Relaxed surfaces of Mn7Al5Ni8 (P4/mmm)

Miller indices refer to the conventional cell with roughly a = 4.0 Å, c = 15.1 Å. A slab's termination, or an adsorbate's site, needn't be the most stable one. Unless it was free, the lattice is the bulk crystal's, which may come from another functional.

A (100) slab (15 Al, 21 Mn and 24 Ni atoms, net moment 43.8 μB), relaxed in r2SCAN with the first 20 atoms held:
60
Lattice="4.0899 0 0 0 14.9264 0 0 0 24.5047" pbc="T T F"
Mn 0 0 11.23
Ni 2.045 1.439 11.23
Al 0 2.835 11.23
Ni 2.045 4.236 11.23
Mn 0 5.744 11.23
Mn 2.045 7.463 11.23
Mn 0 9.183 11.23
Ni 2.045 10.691 11.23
Al 0 12.092 11.23
Ni 2.045 13.487 11.23
Al 2.045 0 13.275
Ni 0 1.439 13.275
Al 2.045 2.855 13.275
Ni 0 4.236 13.275
Mn 2.045 5.754 13.275
Mn 0 7.463 13.275
Mn 2.045 9.173 13.275
Ni 0 10.691 13.275
Al 2.045 12.071 13.275
Ni 0 13.487 13.275
Mn 0 0 7.033
Al 0 2.818 7.031
Al 0 12.109 7.031
Mn 0 5.614 7.085
Mn 2.045 7.463 7.116
Mn 0 9.312 7.085
Ni 2.045 1.492 7.307
Ni 2.045 4.154 7.299
Ni 2.045 10.773 7.299
Ni 2.045 13.435 7.307
Mn 0 7.463 9.138
Al 2.045 0 9.189
Ni 0 1.429 9.172
Al 2.045 2.846 9.243
Ni 0 4.228 9.2
Mn 2.045 5.755 9.155
Mn 2.045 9.171 9.155
Ni 0 10.698 9.2
Al 2.045 12.081 9.243
Ni 0 13.497 9.172
Mn 0 0 15.313
Ni 2.045 1.433 15.302
Al 0 2.81 15.283
Ni 2.045 4.224 15.304
Ni 2.045 10.703 15.304
Al 0 12.116 15.283
Ni 2.045 13.493 15.302
Mn 0 5.739 15.356
Mn 2.045 7.463 15.377
Mn 0 9.187 15.356
Ni 0 4.128 17.209
Ni 0 10.798 17.209
Ni 0 1.424 17.259
Ni 0 13.503 17.259
Al 2.045 0 17.367
Mn 2.045 5.604 17.419
Mn 0 7.463 17.389
Mn 2.045 9.323 17.419
Al 2.045 2.814 17.468
Al 2.045 12.113 17.468

A (101) slab (15 Al, 21 Mn and 24 Ni atoms, net moment 43.4 μB), relaxed in r2SCAN with the first 22 atoms held:
60
Lattice="4.0899 0 0 0 15.4766 0 0 0 26.1135" pbc="T T F"
Mn 0 5.577 11.084
Mn 0 13.315 11.084
Mn 2.045 7.226 11.536
Ni 2.045 14.703 11.465
Al 0 0.572 11.834
Ni 0 8.69 11.937
Ni 2.045 1.923 12.204
Al 2.045 10.021 12.302
Mn 0 3.378 12.602
Ni 0 11.386 12.676
Mn 2.045 5.036 13.057
Al 2.045 12.775 13.057
Ni 0 14.163 13.437
Mn 0 6.695 13.511
Al 2.045 0.052 13.811
Ni 2.045 8.149 13.91
Ni 0 1.383 14.176
Al 0 9.5 14.28
Mn 2.045 2.847 14.577
Ni 2.045 10.846 14.649
Mn 0 4.496 15.029
Mn 0 12.234 15.029
Mn 0 6.835 7.182
Mn 2.045 8.481 7.624
Ni 2.045 0.425 7.795
Al 0 1.695 7.858
Ni 0 9.815 8.189
Al 2.045 11.144 8.267
Ni 2.045 2.93 8.44
Mn 0 4.374 8.54
Ni 0 12.432 8.826
Mn 2.045 6.063 8.981
Al 2.045 13.837 9.064
Ni 0 15.192 9.417
Mn 0 7.786 9.577
Al 2.045 1.116 9.95
Ni 2.045 9.25 10.003
Ni 0 2.49 10.271
Al 0 10.599 10.383
Mn 2.045 3.955 10.634
Ni 2.045 11.944 10.704
Ni 2.045 13.61 15.415
Mn 2.045 6.129 15.482
Al 0 14.958 15.717
Ni 0 7.611 15.868
Ni 2.045 0.818 16.131
Al 2.045 8.948 16.168
Ni 0 10.305 16.614
Mn 0 2.318 16.656
Mn 2.045 3.988 17.026
Al 2.045 11.71 17.046
Ni 0 13.106 17.319
Mn 0 5.678 17.523
Ni 2.045 7.144 17.692
Ni 0 0.197 17.921
Al 2.045 14.347 17.862
Al 0 8.364 18.324
Ni 2.045 9.687 18.367
Mn 2.045 1.553 18.516
Mn 0 11.134 18.931

A (001) slab (5 Al, 7 Mn and 8 Ni atoms, net moment 15.1 μB), relaxed in r2SCAN with the first 8 atoms held:
20
Lattice="4.0899 0 0 0 4.0899 0 0 0 27.7671" pbc="T T F"
Ni 2.045 0 11.376
Ni 0 2.045 11.376
Mn 0 0 12.884
Mn 2.045 2.045 12.894
Mn 2.045 0 14.603
Mn 0 2.045 14.603
Mn 0 0 16.323
Mn 2.045 2.045 16.313
Mn 0 0 7.02
Al 2.045 2.045 7.17
Ni 2.045 0 8.538
Ni 0 2.045 8.538
Al 0 0 9.947
Al 2.045 2.045 9.978
Ni 2.045 0 17.805
Ni 0 2.045 17.805
Al 0 0 19.271
Al 2.045 2.045 19.27
Ni 2.045 0 20.527
Ni 0 2.045 20.527

A (113) slab (25 Al, 35 Mn and 40 Ni atoms, net moment 73.8 μB), relaxed in r2SCAN with the first 40 atoms held:
100
Lattice="5.784 0 0 2.892 17.2647 0 0 0 28.0173" pbc="T T F"
Mn 5.784 2.059 11.648
Mn 2.892 2.068 11.653
Ni 4.338 10.934 11.789
Ni 7.23 10.934 11.789
Ni 1.446 0.029 12.141
Ni 4.338 0.029 12.141
Al 2.892 9.001 12.338
Al 5.784 8.983 12.328
Al 2.892 15.373 12.697
Al 5.784 15.356 12.687
Ni 1.446 7.063 12.884
Ni 4.338 7.063 12.884
Ni 4.338 13.423 13.236
Ni 7.23 13.423 13.236
Mn 2.892 5.024 13.372
Mn 5.784 5.032 13.376
Mn 1.446 2.819 13.763
Mn 4.338 2.819 13.763
Mn 2.892 11.452 13.763
Al 5.784 11.452 13.763
Mn 2.892 0.606 14.149
Mn 5.784 0.615 14.154
Ni 4.338 9.481 14.289
Ni 7.23 9.481 14.289
Ni 4.338 15.84 14.641
Ni 7.23 15.84 14.641
Al 2.892 7.53 14.828
Al 5.784 7.547 14.838
Al 2.892 13.902 15.187
Al 5.784 13.92 15.197
Ni 1.446 5.61 15.384
Ni 4.338 5.61 15.384
Ni 4.338 11.969 15.736
Ni 7.23 11.969 15.736
Mn 2.892 3.579 15.877
Mn 5.784 3.571 15.872
Mn 1.446 1.366 16.263
Mn 4.338 1.366 16.263
Al 2.892 9.998 16.263
Mn 5.784 9.998 16.263
Ni 1.406 2.798 7.419
Ni 4.378 2.798 7.419
Al 5.784 0.837 7.725
Al 2.892 0.901 7.706
Ni 4.41 16.286 8.386
Ni 7.158 16.286 8.386
Mn 2.892 14.262 8.645
Al 5.784 14.255 8.731
Mn 1.449 5.765 8.774
Mn 4.334 5.765 8.774
Mn 2.892 3.544 9.159
Mn 5.784 3.558 9.197
Ni 4.348 12.349 9.422
Ni 7.22 12.349 9.422
Ni 1.445 1.497 9.712
Ni 4.339 1.497 9.712
Al 2.892 10.393 9.744
Al 5.784 10.389 9.78
Al 2.892 16.786 10.189
Al 5.784 16.812 10.243
Ni 1.453 8.506 10.434
Ni 4.331 8.506 10.434
Ni 4.32 14.849 10.738
Ni 7.248 14.849 10.738
Mn 2.892 6.518 10.846
Mn 5.784 6.517 10.841
Mn 1.449 4.283 11.299
Mn 4.335 4.283 11.299
Al 2.892 12.879 11.271
Mn 5.784 12.89 11.275
Mn 2.892 16.425 16.663
Mn 5.784 16.427 16.665
Ni 1.465 8.042 16.787
Ni 4.319 8.042 16.787
Ni 4.332 14.345 17.159
Ni 7.236 14.345 17.159
Al 2.892 6.117 17.345
Al 5.784 6.097 17.286
Ni 1.443 4.177 17.826
Ni 4.341 4.177 17.826
Al 2.892 12.424 17.794
Al 5.784 12.425 17.758
Ni 4.342 10.486 18.122
Ni 7.226 10.486 18.122
Mn 2.892 2.17 18.302
Mn 5.784 2.172 18.315
Mn 1.448 0.044 18.833
Mn 4.336 0.044 18.833
Al 5.784 8.595 18.812
Mn 2.892 8.588 18.903
Mn 2.892 15.059 19.093
Mn 5.784 15.052 19.086
Ni 1.371 6.574 19.164
Ni 4.413 6.574 19.164
Al 2.892 4.739 19.843
Al 5.784 4.692 19.869
Ni 1.464 2.733 20.178
Ni 4.32 2.733 20.178
Mn 2.892 0.859 20.924
Mn 5.784 0.882 20.921
